Relaxed structures from a DFT study of these cases:
- a 2-atom Cu cluster on Si(100)-(2×1), with one NH2 and one H on each dimer, and every NH2 on the same side of the row
- a single Cu adatom on Si(100)-(2×1), with one NH2 and one H on each dimer, and every NH2 on the same side of the row
- a 3-atom Cu cluster on Si(100)-(2×1), with one NH2 and one H on each dimer, and every NH2 on the same side of the row
- a 4-atom Cu cluster on Si(100)-(2×1), with one NH2 and one H on each dimer, and every NH2 on the same side of the row
- a 5-atom Cu cluster on Si(100)-(2×1), with one NH2 and one H on each dimer, and every NH2 on the same side of the row
- a 6-atom Cu cluster on Si(100)-(2×1), with one NH2 and one H on each dimer, and every NH2 on the same side of the row

They can include metastable forms and reference structures, such as a clean host or a free molecule. Learned potentials proposed many of the starting structures, and made any amorphous part.

A slab (Cu4H28N4Si56), relaxed in r2SCAN+rVV10 with the first 32 atoms held:
92
Lattice="10.8715 0 0 0 10.8715 0 0 0 29.7" pbc="T T F"
H 0.806 0.806 2.006
H 6.239 0.804 2
H 1.912 1.912 2.006
H 7.35 1.914 2
H 3.524 3.524 2.006
H 8.957 3.522 2
H 4.63 4.63 2.006
H 10.068 4.632 2
H 0.804 6.239 2
H 6.242 6.242 2.006
H 7.348 7.348 2.006
H 1.914 7.35 2
H 3.522 8.957 2
H 8.959 8.959 2.006
H 4.632 10.068 2
H 10.066 10.066 2.006
Si 0 0 2.928
Si 5.436 0 2.928
Si 2.718 2.718 2.928
Si 8.154 2.718 2.928
Si 0 5.436 2.928
Si 5.436 5.436 2.928
Si 2.718 8.154 2.928
Si 8.154 8.154 2.928
Si 4.077 1.359 4.287
Si 9.513 1.359 4.287
Si 1.359 4.077 4.287
Si 6.795 4.077 4.287
Si 4.077 6.795 4.287
Si 9.513 6.795 4.287
Si 1.359 9.513 4.287
Si 6.795 9.513 4.287
Si 8.147 0.009 5.64
Si 5.459 2.702 5.643
Si 10.847 2.737 5.641
Si 2.692 5.463 5.638
Si 0.022 8.134 5.65
Si 5.418 8.175 5.639
Si 2.734 10.852 5.646
Si 8.173 5.413 5.651
Si 1.344 1.355 6.927
Si 4.067 4.085 6.916
Si 6.8 6.808 6.931
Si 9.517 9.507 6.947
Si 6.814 1.354 7.051
Si 9.508 4.061 7.084
Si 1.358 6.793 7.082
Si 4.086 9.517 7.068
Si 2.693 2.738 8.224
Si 5.41 5.462 8.233
Si 10.863 0.009 8.275
Si 8.14 8.167 8.274
Si 5.458 0.012 8.44
Si 8.159 2.686 8.484
Si 0.011 5.407 8.472
Si 2.738 8.15 8.467
Si 4.066 1.497 9.645
Si 1.451 4.012 9.745
Si 6.641 4.086 9.654
Si 9.463 6.838 9.714
Si 1.314 9.567 9.718
Si 9.588 1.286 9.807
Si 4.133 6.717 9.752
Si 6.859 9.501 9.776
Si 7.606 5.942 10.842
Si 2.239 0.527 10.856
Si 5.939 7.674 10.927
Si 10.409 8.613 10.914
Si 0.544 2.228 10.994
Si 3.263 4.908 10.997
Si 8.712 10.316 11.009
Si 4.931 3.169 11.134
Cu 4.387 0.717 11.854
Cu 7.147 3.917 11.96
H 2.792 0.186 12.303
H 7.889 5.419 12.332
H 10.781 8.234 12.32
Cu 6.312 10.221 12.314
Cu 6.377 1.765 12.356
N 2.888 5.472 12.609
N 5.669 8.214 12.619
N 0.304 2.642 12.671
H 7.792 2.581 12.681
H 2.197 6.212 12.654
N 8.406 10.428 12.768
H 10.334 3.166 12.885
H 4.693 8.222 12.894
H 8.469 0.488 13.166
H 0.396 1.887 13.337
H 2.605 4.741 13.252
H 6.164 7.658 13.308
H 8.933 9.77 13.334

A slab (Cu4H28N4Si56), relaxed in PBEsol with the first 32 atoms held:
92
Lattice="10.8715 0 0 0 10.8715 0 0 0 29.7" pbc="T T F"
H 0.806 0.806 2.006
H 6.239 0.804 2
H 1.912 1.912 2.006
H 7.35 1.914 2
H 3.524 3.524 2.006
H 8.957 3.522 2
H 4.63 4.63 2.006
H 10.068 4.632 2
H 0.804 6.239 2
H 6.242 6.242 2.006
H 7.348 7.348 2.006
H 1.914 7.35 2
H 3.522 8.957 2
H 8.959 8.959 2.006
H 4.632 10.068 2
H 10.066 10.066 2.006
Si 0 0 2.928
Si 5.436 0 2.928
Si 2.718 2.718 2.928
Si 8.154 2.718 2.928
Si 0 5.436 2.928
Si 5.436 5.436 2.928
Si 2.718 8.154 2.928
Si 8.154 8.154 2.928
Si 4.077 1.359 4.287
Si 9.513 1.359 4.287
Si 1.359 4.077 4.287
Si 6.795 4.077 4.287
Si 4.077 6.795 4.287
Si 9.513 6.795 4.287
Si 1.359 9.513 4.287
Si 6.795 9.513 4.287
Si 8.15 0.018 5.639
Si 5.448 2.717 5.632
Si 10.834 2.742 5.63
Si 8.15 5.429 5.644
Si 0.027 8.136 5.638
Si 2.736 10.846 5.629
Si 2.711 5.46 5.656
Si 5.43 8.143 5.653
Si 1.334 1.345 6.893
Si 9.529 9.508 6.933
Si 6.809 1.386 7.021
Si 4.138 4.131 6.953
Si 9.472 4.067 7.044
Si 6.762 6.744 6.995
Si 4.083 9.505 7.037
Si 1.365 6.812 7.075
Si 2.698 2.748 8.133
Si 8.139 8.164 8.233
Si 0.012 0 8.274
Si 5.461 0.012 8.372
Si 5.552 5.3 8.438
Si 10.82 5.447 8.404
Si 8.133 2.715 8.477
Si 2.76 8.155 8.472
Si 4.018 1.456 9.565
Si 1.404 4.029 9.589
Si 4.156 6.712 9.744
Si 9.414 6.847 9.696
Si 6.855 9.507 9.702
Si 1.337 9.578 9.748
Si 9.532 1.27 9.762
Si 6.9 3.907 10.182
Si 0.499 2.265 10.838
Si 2.253 0.581 10.88
Si 3.084 4.973 10.924
Si 5.956 7.701 10.906
Si 10.401 8.599 10.897
Si 4.729 3.244 10.979
Si 7.663 5.993 11.035
Si 8.712 10.305 10.972
Cu 6.758 1.76 11.354
Cu 8.765 3.007 11.516
Cu 4.511 0.941 11.824
Cu 6.369 10.304 12.052
H 2.937 0.317 12.313
N 10.659 3.008 12.338
H 10.762 8.199 12.317
H 4.5 2.656 12.444
N 2.397 5.243 12.536
H 8.094 5.909 12.488
H 0.318 3.844 12.631
H 1.844 6.102 12.614
N 5.641 8.414 12.553
N 8.384 10.48 12.731
H 4.65 8.486 12.796
H 8.417 0.571 13.086
H 10.6 2.382 13.148
H 3.062 5.215 13.312
H 6.121 7.933 13.32
H 8.875 9.825 13.346

A slab (Cu4H28N4Si56), relaxed in rev-vdW-DF2 with the first 32 atoms held:
92
Lattice="10.8715 0 0 0 10.8715 0 0 0 29.7" pbc="T T F"
H 0.806 0.806 2.006
H 6.239 0.804 2
H 1.912 1.912 2.006
H 7.35 1.914 2
H 3.524 3.524 2.006
H 8.957 3.522 2
H 4.63 4.63 2.006
H 10.068 4.632 2
H 0.804 6.239 2
H 6.242 6.242 2.006
H 7.348 7.348 2.006
H 1.914 7.35 2
H 3.522 8.957 2
H 8.959 8.959 2.006
H 4.632 10.068 2
H 10.066 10.066 2.006
Si 0 0 2.928
Si 5.436 0 2.928
Si 2.718 2.718 2.928
Si 8.154 2.718 2.928
Si 0 5.436 2.928
Si 5.436 5.436 2.928
Si 2.718 8.154 2.928
Si 8.154 8.154 2.928
Si 4.077 1.359 4.287
Si 9.513 1.359 4.287
Si 1.359 4.077 4.287
Si 6.795 4.077 4.287
Si 4.077 6.795 4.287
Si 9.513 6.795 4.287
Si 1.359 9.513 4.287
Si 6.795 9.513 4.287
Si 5.45 2.713 5.649
Si 10.836 2.739 5.645
Si 0.025 8.137 5.649
Si 2.738 10.848 5.643
Si 8.146 0.021 5.655
Si 8.152 5.426 5.656
Si 2.713 5.455 5.666
Si 5.431 8.147 5.664
Si 1.339 1.346 6.921
Si 4.136 4.124 6.977
Si 6.763 6.747 7.009
Si 9.524 9.508 6.954
Si 6.805 1.383 7.061
Si 9.465 4.057 7.073
Si 1.365 6.807 7.09
Si 4.094 9.517 7.065
Si 2.703 2.743 8.182
Si 8.138 8.162 8.265
Si 0.013 10.867 8.3
Si 5.464 0.016 8.444
Si 10.82 5.436 8.43
Si 8.132 2.702 8.534
Si 5.559 5.299 8.454
Si 2.768 8.155 8.486
Si 1.401 4.031 9.64
Si 4.016 1.466 9.653
Si 9.417 6.835 9.728
Si 9.552 1.261 9.818
Si 4.165 6.72 9.763
Si 6.875 9.499 9.772
Si 1.345 9.566 9.771
Si 6.91 3.897 10.262
Si 2.238 0.56 10.943
Si 0.506 2.266 10.907
Si 10.436 8.563 10.943
Si 3.073 5.011 10.965
Si 5.952 7.691 10.966
Si 8.751 10.279 11.038
Si 4.723 3.276 11.058
Si 7.674 5.992 11.098
Cu 6.776 1.77 11.56
Cu 8.768 3.054 11.7
Cu 4.513 0.915 11.947
Cu 6.37 10.301 12.226
H 2.857 0.291 12.382
N 10.718 2.99 12.443
H 10.817 8.147 12.351
H 4.511 2.742 12.524
H 8.122 5.934 12.546
N 2.388 5.309 12.579
H 1.802 6.146 12.646
N 5.625 8.353 12.636
H 0.382 3.822 12.732
N 8.447 10.424 12.812
H 4.634 8.435 12.873
H 8.508 0.493 13.211
H 10.682 2.356 13.247
H 3.052 5.315 13.356
H 6.087 7.837 13.391
H 8.93 9.739 13.4

A slab (Cu4H28N4Si56), relaxed in PBEsol with the first 32 atoms held:
92
Lattice="10.8715 0 0 0 10.8715 0 0 0 29.7" pbc="T T F"
H 0.806 0.806 2.006
H 6.239 0.804 2
H 1.912 1.912 2.006
H 7.35 1.914 2
H 3.524 3.524 2.006
H 8.957 3.522 2
H 4.63 4.63 2.006
H 10.068 4.632 2
H 0.804 6.239 2
H 6.242 6.242 2.006
H 7.348 7.348 2.006
H 1.914 7.35 2
H 3.522 8.957 2
H 8.959 8.959 2.006
H 4.632 10.068 2
H 10.066 10.066 2.006
Si 0 0 2.928
Si 5.436 0 2.928
Si 2.718 2.718 2.928
Si 8.154 2.718 2.928
Si 0 5.436 2.928
Si 5.436 5.436 2.928
Si 2.718 8.154 2.928
Si 8.154 8.154 2.928
Si 4.077 1.359 4.287
Si 9.513 1.359 4.287
Si 1.359 4.077 4.287
Si 6.795 4.077 4.287
Si 4.077 6.795 4.287
Si 9.513 6.795 4.287
Si 1.359 9.513 4.287
Si 6.795 9.513 4.287
Si 8.128 0.022 5.633
Si 5.438 2.707 5.624
Si 10.857 2.735 5.626
Si 8.177 5.419 5.631
Si 0.024 8.121 5.645
Si 5.419 8.178 5.641
Si 2.748 10.855 5.642
Si 2.693 5.458 5.652
Si 1.372 1.375 6.922
Si 4.076 4.077 6.943
Si 6.805 6.801 6.926
Si 9.512 9.512 6.917
Si 6.782 1.378 7.031
Si 9.508 4.06 7.037
Si 1.339 6.77 7.096
Si 4.113 9.541 7.076
Si 0.026 10.862 8.222
Si 2.708 2.73 8.283
Si 5.457 5.434 8.255
Si 8.171 8.15 8.255
Si 8.142 2.71 8.435
Si 2.748 8.153 8.423
Si 5.49 0.059 8.513
Si 10.842 5.37 8.486
Si 9.632 1.258 9.741
Si 4.167 6.762 9.701
Si 9.425 6.797 9.719
Si 1.346 9.573 9.682
Si 4.022 1.44 9.755
Si 1.41 4.005 9.794
Si 6.717 4.154 9.808
Si 6.898 9.455 9.755
Cu 7.224 1.016 10.189
Cu 8.771 3.331 10.656
Si 4.788 3.321 10.928
Si 10.498 8.523 10.878
Si 2.265 0.461 10.954
Si 0.545 2.153 10.977
Si 3.156 5.07 10.993
Si 7.598 6.011 10.986
Si 5.898 7.737 10.993
Si 8.807 10.2 10.988
Cu 6.807 2.692 11.883
H 2.688 0.01 12.34
Cu 8.891 1.545 12.259
H 0.028 8.152 12.294
H 5.252 2.986 12.443
H 7.963 5.712 12.42
N 2.874 5.662 12.621
N 5.498 8.315 12.604
H 4.92 9.159 12.61
N 10.838 2.268 12.699
H 2.265 6.48 12.694
N 8.554 10.496 12.763
H 10.683 3.225 13.027
H 7.602 10.29 13.082
H 5.041 7.612 13.193
H 2.598 4.975 13.324
H 0.575 1.783 13.368
H 9.218 9.993 13.359

A slab (Cu4H28N4Si56), relaxed in rev-vdW-DF2 with the first 32 atoms held:
92
Lattice="10.8715 0 0 0 10.8715 0 0 0 29.7" pbc="T T F"
H 0.806 0.806 2.006
H 6.239 0.804 2
H 1.912 1.912 2.006
H 7.35 1.914 2
H 3.524 3.524 2.006
H 8.957 3.522 2
H 4.63 4.63 2.006
H 10.068 4.632 2
H 0.804 6.239 2
H 6.242 6.242 2.006
H 7.348 7.348 2.006
H 1.914 7.35 2
H 3.522 8.957 2
H 8.959 8.959 2.006
H 4.632 10.068 2
H 10.066 10.066 2.006
Si 0 0 2.928
Si 5.436 0 2.928
Si 2.718 2.718 2.928
Si 8.154 2.718 2.928
Si 0 5.436 2.928
Si 5.436 5.436 2.928
Si 2.718 8.154 2.928
Si 8.154 8.154 2.928
Si 4.077 1.359 4.287
Si 9.513 1.359 4.287
Si 1.359 4.077 4.287
Si 6.795 4.077 4.287
Si 4.077 6.795 4.287
Si 9.513 6.795 4.287
Si 1.359 9.513 4.287
Si 6.795 9.513 4.287
Si 8.131 0.023 5.647
Si 5.443 2.706 5.641
Si 10.852 2.736 5.646
Si 8.177 5.415 5.65
Si 2.696 5.455 5.663
Si 0.021 8.124 5.658
Si 5.422 8.176 5.651
Si 2.743 10.858 5.652
Si 1.37 1.375 6.949
Si 9.516 9.518 6.944
Si 4.082 4.079 6.967
Si 6.809 6.803 6.952
Si 6.791 1.381 7.062
Si 9.496 4.052 7.079
Si 1.337 6.769 7.112
Si 4.112 9.543 7.085
Si 2.714 2.729 8.311
Si 5.456 5.444 8.292
Si 8.174 8.157 8.288
Si 0.022 10.868 8.269
Si 2.747 8.156 8.442
Si 5.491 0.054 8.532
Si 8.137 2.705 8.517
Si 10.837 5.372 8.517
Si 4.159 6.778 9.742
Si 1.358 9.57 9.722
Si 9.642 1.252 9.829
Si 4.042 1.449 9.796
Si 1.407 4.004 9.828
Si 9.427 6.805 9.768
Si 6.909 9.473 9.799
Si 6.709 4.183 9.881
Cu 7.19 1.039 10.346
Cu 8.759 3.337 10.79
Si 10.533 8.504 10.947
Si 2.306 0.439 11.009
Si 0.583 2.14 11.045
Si 4.781 3.34 10.999
Si 3.134 5.089 11.036
Si 5.88 7.776 11.043
Si 7.588 6.051 11.063
Si 8.829 10.185 11.061
Cu 6.786 2.7 12.076
H 0.088 8.1 12.346
Cu 8.889 1.574 12.446
H 2.74 10.851 12.388
H 5.174 3.017 12.527
H 7.958 5.765 12.495
N 5.473 8.382 12.649
N 2.832 5.685 12.666
H 2.228 6.508 12.738
H 4.907 9.235 12.651
N 0.045 2.284 12.783
N 8.56 10.461 12.844
H 10.776 3.244 13.107
H 7.607 10.254 13.159
H 5.02 7.698 13.26
H 0.668 1.807 13.445
H 2.546 5.002 13.369
H 9.214 9.94 13.436

A slab (Cu5H28N4Si56, net moment 1 μB), relaxed in r2SCAN+rVV10 with the first 32 atoms held:
93
Lattice="10.8715 0 0 0 10.8715 0 0 0 29.7" pbc="T T F"
H 0.806 0.806 2.006
H 6.239 0.804 2
H 1.912 1.912 2.006
H 7.35 1.914 2
H 3.524 3.524 2.006
H 8.957 3.522 2
H 4.63 4.63 2.006
H 10.068 4.632 2
H 0.804 6.239 2
H 6.242 6.242 2.006
H 7.348 7.348 2.006
H 1.914 7.35 2
H 3.522 8.957 2
H 8.959 8.959 2.006
H 4.632 10.068 2
H 10.066 10.066 2.006
Si 0 0 2.928
Si 5.436 0 2.928
Si 2.718 2.718 2.928
Si 8.154 2.718 2.928
Si 0 5.436 2.928
Si 5.436 5.436 2.928
Si 2.718 8.154 2.928
Si 8.154 8.154 2.928
Si 4.077 1.359 4.287
Si 9.513 1.359 4.287
Si 1.359 4.077 4.287
Si 6.795 4.077 4.287
Si 4.077 6.795 4.287
Si 9.513 6.795 4.287
Si 1.359 9.513 4.287
Si 6.795 9.513 4.287
Si 8.136 0.023 5.641
Si 10.866 2.724 5.636
Si 2.711 5.447 5.638
Si 8.171 5.421 5.635
Si 0.017 8.13 5.65
Si 5.405 8.18 5.635
Si 5.447 2.704 5.653
Si 2.734 10.856 5.65
Si 6.776 6.797 6.906
Si 9.506 9.514 6.932
Si 1.362 1.357 6.951
Si 4.066 4.075 6.955
Si 9.53 4.074 7.025
Si 6.807 1.372 7.067
Si 1.367 6.772 7.056
Si 4.068 9.511 7.074
Si 8.117 8.156 8.227
Si 10.859 -0.001 8.269
Si 2.692 2.734 8.3
Si 5.436 5.455 8.254
Si 8.184 2.75 8.434
Si 0.014 5.402 8.436
Si 5.446 0 8.452
Si 2.709 8.129 8.463
Si 9.429 6.824 9.61
Si 9.569 1.348 9.748
Si 4.035 1.414 9.714
Si 6.818 4.214 9.695
Si 4.166 6.756 9.74
Si 6.829 9.428 9.725
Si 1.304 9.556 9.722
Si 1.362 4.014 9.852
Si 10.307 8.671 10.834
Si 2.259 0.46 10.913
Si 4.987 3.226 10.862
Si 3.273 4.923 10.916
Si 8.633 10.387 10.886
Si 0.515 2.134 11.047
Si 5.939 7.667 11.03
Si 7.587 5.911 11.278
Cu 9.417 4.31 11.841
Cu 9.772 6.619 11.878
Cu 7.099 3.647 12.004
Cu 0.798 5.176 12.043
Cu 8.887 1.999 12.194
H 2.638 0.071 12.316
H 5.519 2.891 12.313
H 10.506 8.13 12.325
H 6.707 5.229 12.529
N 8.269 0.032 12.57
N 2.771 5.359 12.596
N 5.532 8.239 12.63
N 0.152 2.072 12.802
H 4.734 8.846 12.753
H 7.29 10.816 12.821
H 3.042 6.289 12.896
H 0.652 1.353 13.315
H 0.172 2.948 13.313
H 3.058 4.703 13.314
H 8.804 10.412 13.278
H 5.619 7.596 13.403

A slab (Cu5H28N4Si56, net moment 1 μB), relaxed in r2SCAN+rVV10 with the first 32 atoms held:
93
Lattice="10.8715 0 0 0 10.8715 0 0 0 29.7" pbc="T T F"
H 0.806 0.806 2.006
H 6.239 0.804 2
H 1.912 1.912 2.006
H 7.35 1.914 2
H 3.524 3.524 2.006
H 8.957 3.522 2
H 4.63 4.63 2.006
H 10.068 4.632 2
H 0.804 6.239 2
H 6.242 6.242 2.006
H 7.348 7.348 2.006
H 1.914 7.35 2
H 3.522 8.957 2
H 8.959 8.959 2.006
H 4.632 10.068 2
H 10.066 10.066 2.006
Si 0 0 2.928
Si 5.436 0 2.928
Si 2.718 2.718 2.928
Si 8.154 2.718 2.928
Si 0 5.436 2.928
Si 5.436 5.436 2.928
Si 2.718 8.154 2.928
Si 8.154 8.154 2.928
Si 4.077 1.359 4.287
Si 9.513 1.359 4.287
Si 1.359 4.077 4.287
Si 6.795 4.077 4.287
Si 4.077 6.795 4.287
Si 9.513 6.795 4.287
Si 1.359 9.513 4.287
Si 6.795 9.513 4.287
Si 8.142 0.015 5.638
Si 5.459 2.712 5.64
Si 10.85 2.738 5.637
Si 8.161 5.422 5.634
Si 2.702 5.45 5.643
Si 0.014 8.135 5.642
Si 5.414 8.172 5.655
Si 2.735 10.852 5.651
Si 1.36 1.372 6.934
Si 4.092 4.089 6.938
Si 6.792 6.788 6.949
Si 9.512 9.512 6.939
Si 6.812 1.368 7.045
Si 9.51 4.087 7.031
Si 1.335 6.773 7.056
Si 4.068 9.51 7.083
Si 2.724 2.733 8.245
Si 0.011 -0.001 8.261
Si 5.424 5.456 8.303
Si 8.166 8.138 8.264
Si 5.456 0.037 8.427
Si 8.161 2.744 8.43
Si 2.689 8.114 8.448
Si 10.832 5.416 8.465
Si 4.05 1.44 9.692
Si 1.284 9.527 9.712
Si 6.856 9.484 9.671
Si 1.402 3.991 9.771
Si 4.088 6.746 9.77
Si 9.414 6.865 9.845
Si 9.667 1.234 9.869
Si 6.673 4.21 9.891
Cu 8.562 3.076 10.627
Cu 10.212 4.856 10.778
Si 2.355 0.362 10.896
Si 0.726 2.117 11.019
Si 4.844 3.242 11.006
Si 3.15 4.937 11.008
Si 7.478 6.171 11.024
Si 5.8 7.847 10.968
Si 10.371 8.656 10.999
Si 8.629 10.319 10.975
H 2.796 10.817 12.273
H 5.154 2.807 12.411
Cu 7.693 4.277 12.409
H 10.757 8.312 12.408
Cu 7.836 1.885 12.646
Cu 9.802 3.295 12.616
H 7.56 5.89 12.63
N 5.482 8.499 12.574
H 4.664 9.095 12.642
N 7.983 10.748 12.62
N 2.585 5.167 12.656
N 0.723 2.549 12.79
H 1.779 5.773 12.761
H 7.139 10.198 12.805
H 1.404 3.294 12.973
H 3.282 5.413 13.348
H 5.445 7.82 13.325
H 0.916 1.769 13.409
H 8.639 10.518 13.364

A slab (Cu5H28N4Si56, net moment 1 μB), relaxed in r2SCAN+rVV10 with the first 32 atoms held:
93
Lattice="10.8715 0 0 0 10.8715 0 0 0 29.7" pbc="T T F"
H 0.806 0.806 2.006
H 6.239 0.804 2
H 1.912 1.912 2.006
H 7.35 1.914 2
H 3.524 3.524 2.006
H 8.957 3.522 2
H 4.63 4.63 2.006
H 10.068 4.632 2
H 0.804 6.239 2
H 6.242 6.242 2.006
H 7.348 7.348 2.006
H 1.914 7.35 2
H 3.522 8.957 2
H 8.959 8.959 2.006
H 4.632 10.068 2
H 10.066 10.066 2.006
Si 0 0 2.928
Si 5.436 0 2.928
Si 2.718 2.718 2.928
Si 8.154 2.718 2.928
Si 0 5.436 2.928
Si 5.436 5.436 2.928
Si 2.718 8.154 2.928
Si 8.154 8.154 2.928
Si 4.077 1.359 4.287
Si 9.513 1.359 4.287
Si 1.359 4.077 4.287
Si 6.795 4.077 4.287
Si 4.077 6.795 4.287
Si 9.513 6.795 4.287
Si 1.359 9.513 4.287
Si 6.795 9.513 4.287
Si 8.138 0.026 5.645
Si 10.859 2.72 5.638
Si 2.711 5.45 5.634
Si 8.166 5.412 5.636
Si 0.018 8.143 5.649
Si 5.405 8.18 5.636
Si 5.459 2.703 5.654
Si 2.728 10.854 5.653
Si 4.073 4.077 6.944
Si 6.768 6.785 6.908
Si 9.513 9.53 6.945
Si 1.342 1.343 6.96
Si 9.51 4.056 7.034
Si 1.374 6.788 7.046
Si 6.822 1.378 7.085
Si 4.073 9.517 7.078
Si 8.126 8.142 8.206
Si 10.837 0.016 8.327
Si 2.697 2.727 8.261
Si 5.422 5.454 8.27
Si 0.004 5.409 8.382
Si 5.456 0.008 8.455
Si 8.182 2.742 8.501
Si 2.719 8.138 8.466
Si 9.411 6.787 9.588
Si 4.02 1.413 9.705
Si 1.352 4.012 9.746
Si 6.77 4.205 9.742
Si 6.851 9.416 9.696
Si 1.297 9.54 9.743
Si 4.155 6.759 9.763
Si 9.561 1.345 9.89
Si 2.267 0.45 10.921
Si 4.865 3.265 10.87
Si 3.163 4.951 10.9
Si 10.345 8.552 10.857
Si 8.657 10.276 10.924
Si 5.964 7.677 11.015
Si 0.582 2.176 11.056
Si 7.601 5.912 11.27
Cu 9.901 6.312 11.797
Cu 9.173 4.05 11.865
Cu 8.227 1.827 12.058
Cu 6.83 3.768 12.091
Cu 0.652 4.547 12.152
H 2.686 0.079 12.319
H 10.581 7.929 12.29
H 5.315 2.959 12.364
N 2.59 5.278 12.578
H 6.632 5.324 12.602
N 5.585 8.343 12.602
H 4.754 8.921 12.65
N 8.126 10.719 12.587
N 0.585 2.485 12.822
H 2.538 6.26 12.824
H 7.241 10.286 12.846
H 1.31 2.008 13.348
H 10.566 2.432 13.306
H 3.109 4.801 13.306
H 8.793 10.506 13.321
H 5.56 7.668 13.358

A slab (Cu5H28N4Si56), relaxed in r2SCAN+rVV10 with the first 32 atoms held:
93
Lattice="10.8715 0 0 0 10.8715 0 0 0 29.7" pbc="T T F"
H 0.806 0.806 2.006
H 6.239 0.804 2
H 1.912 1.912 2.006
H 7.35 1.914 2
H 3.524 3.524 2.006
H 8.957 3.522 2
H 4.63 4.63 2.006
H 10.068 4.632 2
H 0.804 6.239 2
H 6.242 6.242 2.006
H 7.348 7.348 2.006
H 1.914 7.35 2
H 3.522 8.957 2
H 8.959 8.959 2.006
H 4.632 10.068 2
H 10.066 10.066 2.006
Si 0 0 2.928
Si 5.436 0 2.928
Si 2.718 2.718 2.928
Si 8.154 2.718 2.928
Si 0 5.436 2.928
Si 5.436 5.436 2.928
Si 2.718 8.154 2.928
Si 8.154 8.154 2.928
Si 4.077 1.359 4.287
Si 9.513 1.359 4.287
Si 1.359 4.077 4.287
Si 6.795 4.077 4.287
Si 4.077 6.795 4.287
Si 9.513 6.795 4.287
Si 1.359 9.513 4.287
Si 6.795 9.513 4.287
Si 5.454 2.695 5.646
Si 10.863 2.733 5.635
Si 2.703 5.45 5.634
Si 8.173 5.431 5.636
Si 0.007 8.141 5.632
Si 5.42 8.164 5.645
Si 2.733 10.857 5.639
Si 8.134 0.017 5.651
Si 1.365 1.366 6.938
Si 4.076 4.077 6.933
Si 6.807 6.8 6.947
Si 9.508 9.502 6.947
Si 9.514 4.076 7.041
Si 1.358 6.803 7.031
Si 6.789 1.354 7.081
Si 4.06 9.5 7.054
Si 2.736 2.709 8.249
Si 5.444 5.43 8.221
Si 0.01 10.859 8.223
Si 8.142 8.174 8.284
Si 8.175 2.745 8.426
Si 0.009 5.443 8.401
Si 2.692 8.13 8.44
Si 5.415 10.832 8.441
Si 9.584 1.311 9.647
Si 4.002 1.363 9.7
Si 6.75 4.139 9.683
Si 4.134 6.667 9.737
Si 6.803 9.442 9.752
Si 1.226 9.594 9.797
Si 1.543 3.906 9.88
Si 9.355 6.907 9.866
Cu 0.372 5.726 10.567
Cu 2.018 7.519 10.642
Si 0.487 2.12 10.944
Si 5.085 3.041 10.883
Si 8.497 10.569 10.923
Si 2.227 0.477 10.96
Si 3.478 4.786 10.986
Si 7.53 5.942 10.965
Si 5.854 7.645 10.961
Si 10.169 8.894 10.951
H 5.552 2.613 12.248
Cu 10.428 6.996 12.287
H 2.627 0.083 12.353
H 7.888 5.532 12.368
N 8.161 0.402 12.508
H 7.387 1.06 12.511
Cu 1.655 5.991 12.51
N 10.703 2.56 12.587
Cu 10.554 4.567 12.57
N 5.266 7.893 12.606
H 10.339 8.607 12.552
N 3.443 5.267 12.746
H 4.462 8.506 12.689
H 9.856 2.009 12.765
H 4.122 6.017 12.923
H 0.483 2.331 13.334
H 5.957 8.166 13.294
H 8.011 10.613 13.261
H 3.62 4.501 13.387

A slab (Cu5H28N4Si56), relaxed in r2SCAN+rVV10 with the first 32 atoms held:
93
Lattice="10.8715 0 0 0 10.8715 0 0 0 29.7" pbc="T T F"
H 0.806 0.806 2.006
H 6.239 0.804 2
H 1.912 1.912 2.006
H 7.35 1.914 2
H 3.524 3.524 2.006
H 8.957 3.522 2
H 4.63 4.63 2.006
H 10.068 4.632 2
H 0.804 6.239 2
H 6.242 6.242 2.006
H 7.348 7.348 2.006
H 1.914 7.35 2
H 3.522 8.957 2
H 8.959 8.959 2.006
H 4.632 10.068 2
H 10.066 10.066 2.006
Si 0 0 2.928
Si 5.436 0 2.928
Si 2.718 2.718 2.928
Si 8.154 2.718 2.928
Si 0 5.436 2.928
Si 5.436 5.436 2.928
Si 2.718 8.154 2.928
Si 8.154 8.154 2.928
Si 4.077 1.359 4.287
Si 9.513 1.359 4.287
Si 1.359 4.077 4.287
Si 6.795 4.077 4.287
Si 4.077 6.795 4.287
Si 9.513 6.795 4.287
Si 1.359 9.513 4.287
Si 6.795 9.513 4.287
Si 8.138 0.014 5.628
Si 5.443 2.702 5.629
Si 10.85 2.739 5.639
Si 8.169 5.423 5.643
Si 0.02 8.128 5.644
Si 5.423 8.171 5.648
Si 2.743 10.859 5.64
Si 2.702 5.454 5.652
Si 1.362 1.368 6.922
Si 4.079 4.067 6.944
Si 6.802 6.795 6.948
Si 9.507 9.51 6.923
Si 6.781 1.348 7.021
Si 9.525 4.099 7.069
Si 1.357 6.789 7.081
Si 4.09 9.527 7.068
Si 0.04 10.834 8.202
Si 2.69 2.739 8.251
Si 5.456 5.414 8.252
Si 8.145 8.173 8.252
Si 8.145 2.698 8.376
Si 2.739 8.161 8.433
Si 5.461 0.023 8.458
Si 10.869 5.427 8.488
Si 9.705 1.264 9.713
Si 4.156 6.74 9.669
Si 9.467 6.895 9.708
Si 1.346 9.582 9.705
Si 3.989 1.49 9.765
Si 1.433 4.037 9.77
Si 6.722 4.173 9.836
Si 6.92 9.455 9.817
Cu 7.75 2.136 10.539
Cu 5.94 0.507 10.755
Si 2.25 0.481 10.944
Si 0.583 2.185 10.942
Si 7.621 6.108 10.894
Si 10.475 8.629 10.916
Si 4.803 3.325 10.981
Si 3.165 5.077 10.972
Si 5.842 7.721 10.952
Si 8.789 10.344 10.977
Cu 7.923 4.076 12.037
H 2.622 0.102 12.346
H 0.013 8.192 12.298
Cu 6.408 2.215 12.385
H 8.071 5.693 12.385
N 5.152 8.172 12.469
Cu 8.896 1.979 12.639
H 5.034 3.121 12.572
N 2.831 5.692 12.582
H 2.125 6.416 12.648
N 0.044 2.481 12.654
N 8.638 10.749 12.739
H 0.088 3.462 12.91
H 4.555 7.488 12.921
H 5.668 8.726 13.136
H 7.671 10.678 13.05
H 0.617 1.97 13.319
H 2.675 5.009 13.312
H 9.217 10.149 13.32
